Relaxed surfaces of CaTi4O9 (P4/n)

Miller indices refer to the conventional cell with roughly a = 8.5 Å, c = 5.2 Å. A slab's termination, or an adsorbate's site, needn't be the most stable one. Unless it was free, the lattice is the bulk crystal's, which may come from another functional.

A (001) slab (6 Ca, 54 O and 24 Ti atoms), relaxed in r2SCAN:
84
Lattice="8.4396 0 0 0 8.4396 0 0 0 30.981" pbc="T T F"
Ca 2.11 2.11 7.695
O 1.441 0.034 8.377
O 4.185 1.441 8.377
O 0.034 2.779 8.377
O 2.779 4.185 8.377
Ti 4.527 1.333 10.017
Ti 8.132 2.887 10.017
Ti 2.887 4.527 10.017
Ti 1.333 8.132 10.017
O 6.33 2.11 10.612
O 7.237 4.545 10.571
O 4.545 5.423 10.571
O 2.11 6.33 10.612
O 8.114 7.237 10.571
O 5.423 8.114 10.571
O 2.992 0.367 10.742
O 0.367 1.228 10.742
O 3.853 2.992 10.742
O 1.228 3.853 10.742
Ti 7.097 0.275 11.308
Ti 5.563 3.944 11.308
Ti 0.275 5.563 11.308
Ti 3.944 7.097 11.308
Ca 2.11 2.11 12.312
O 5.722 4.236 12.937
O 8.424 5.722 12.937
O 4.236 6.937 12.937
O 6.937 8.424 12.937
O 4.235 1.489 13.183
O 8.425 2.73 13.183
O 2.73 4.235 13.183
O 1.489 8.425 13.183
Ca 6.33 6.33 13.867
Ti 4.539 1.328 14.808
Ti 8.121 2.892 14.808
Ti 2.892 4.539 14.808
Ti 1.328 8.121 14.808
O 7.215 4.586 15.436
O 4.586 5.445 15.436
O 8.074 7.215 15.436
O 5.445 8.074 15.436
O 2.995 0.366 15.544
O 0.366 1.225 15.544
O 6.33 2.11 15.49
O 3.854 2.995 15.544
O 1.225 3.854 15.544
O 2.11 6.33 15.49
Ti 7.112 0.319 16.173
Ti 5.548 3.901 16.173
Ti 0.319 5.548 16.173
Ti 3.901 7.112 16.173
Ca 2.11 2.11 17.114
O 6.95 0.015 17.798
O 5.709 4.205 17.798
O 0.015 5.709 17.798
O 4.205 6.95 17.798
O 1.502 0.016 18.044
O 4.204 1.502 18.044
O 0.016 2.718 18.044
O 2.718 4.204 18.044
Ca 6.33 6.33 18.669
Ti 4.495 1.343 19.673
Ti 8.164 2.877 19.673
Ti 2.877 4.495 19.673
Ti 1.343 8.164 19.673
O 7.212 4.587 20.239
O 4.587 5.447 20.239
O 8.073 7.212 20.239
O 5.447 8.073 20.239
O 3.017 0.325 20.41
O 0.325 1.203 20.41
O 6.33 2.11 20.369
O 3.894 3.017 20.41
O 1.203 3.894 20.41
O 2.11 6.33 20.369
Ti 7.107 0.308 20.964
Ti 5.552 3.912 20.964
Ti 0.308 5.552 20.964
Ti 3.912 7.107 20.964
O 5.661 4.254 22.604
O 8.405 5.661 22.604
O 4.254 6.999 22.604
O 6.999 8.405 22.604
Ca 6.33 6.33 23.286
